Relaxed surfaces of InHf3Se6 (P-31m)

Miller indices refer to the conventional cell with roughly a = 6.5 Å, c = 7.6 Å. A slab's termination, or an adsorbate's site, needn't be the most stable one. Unless it was free, the lattice is the bulk crystal's, which may come from another functional.

A (0001) slab (12 Hf, 4 In and 24 Se atoms), relaxed in r2SCAN+rVV10:
40
Lattice="6.4549 0 0 0 11.1803 0 0 0 30.8355" pbc="T T F"
In 0.008 0 7.829
Se 4.3 0 9.874
Se 1.082 1.864 9.876
Se 4.299 3.708 9.856
Se 1.052 5.59 9.856
Se 4.299 7.472 9.856
Se 1.082 9.317 9.876
Hf 6.433 3.745 11.446
Hf 3.219 5.59 11.384
Hf 6.433 7.435 11.446
Hf 6.454 0 11.505
Hf 3.243 1.88 11.475
Hf 3.243 9.301 11.475
Se 2.139 3.732 13.028
Se 5.365 5.59 13.037
Se 2.139 7.449 13.028
Se 2.174 0 13.056
Se 5.379 1.883 13.067
Se 5.379 9.297 13.067
In 3.205 5.59 15.369
In 0.022 0 15.466
Se 4.317 0 17.798
Se 1.088 1.858 17.808
Se 4.304 3.707 17.769
Se 1.053 5.59 17.779
Se 4.304 7.473 17.769
Se 1.088 9.322 17.808
Hf 3.228 5.59 19.33
Hf 3.249 1.845 19.39
Hf 6.439 3.71 19.36
Hf 6.439 7.47 19.36
Hf 3.249 9.335 19.39
Hf 0.008 0 19.452
Se 2.175 0 20.98
Se 5.383 1.882 20.979
Se 2.146 3.726 20.959
Se 5.382 5.59 20.961
Se 2.146 7.454 20.959
Se 5.383 9.298 20.979
In 3.22 5.59 23.007

A (0001) slab (6 Hf, 2 In and 12 Se atoms), relaxed in r2SCAN+rVV10 with the first 7 atoms held:
20
Lattice="6.4549 0 0 -3.2275 5.5901 0 0 0 28.4679" pbc="T T F"
In 0 0 13.05
Se 4.294 0 15.418
Se 1.08 1.871 15.418
Se -2.147 3.719 15.418
Hf 0 0 17.009
Hf 3.227 1.863 17.009
Hf 0 3.727 17.009
Se 4.296 0 7.526
Se 1.079 1.869 7.526
Se -2.148 3.721 7.526
Hf 0 0 9.058
Hf 3.227 1.863 9.093
Hf 0 3.727 9.093
Se 2.155 0 10.689
Se -1.078 1.867 10.689
Se 2.15 3.723 10.689
Se 2.169 0 18.627
Se -1.084 1.878 18.627
Se 2.143 3.712 18.627
In 0 0 20.63
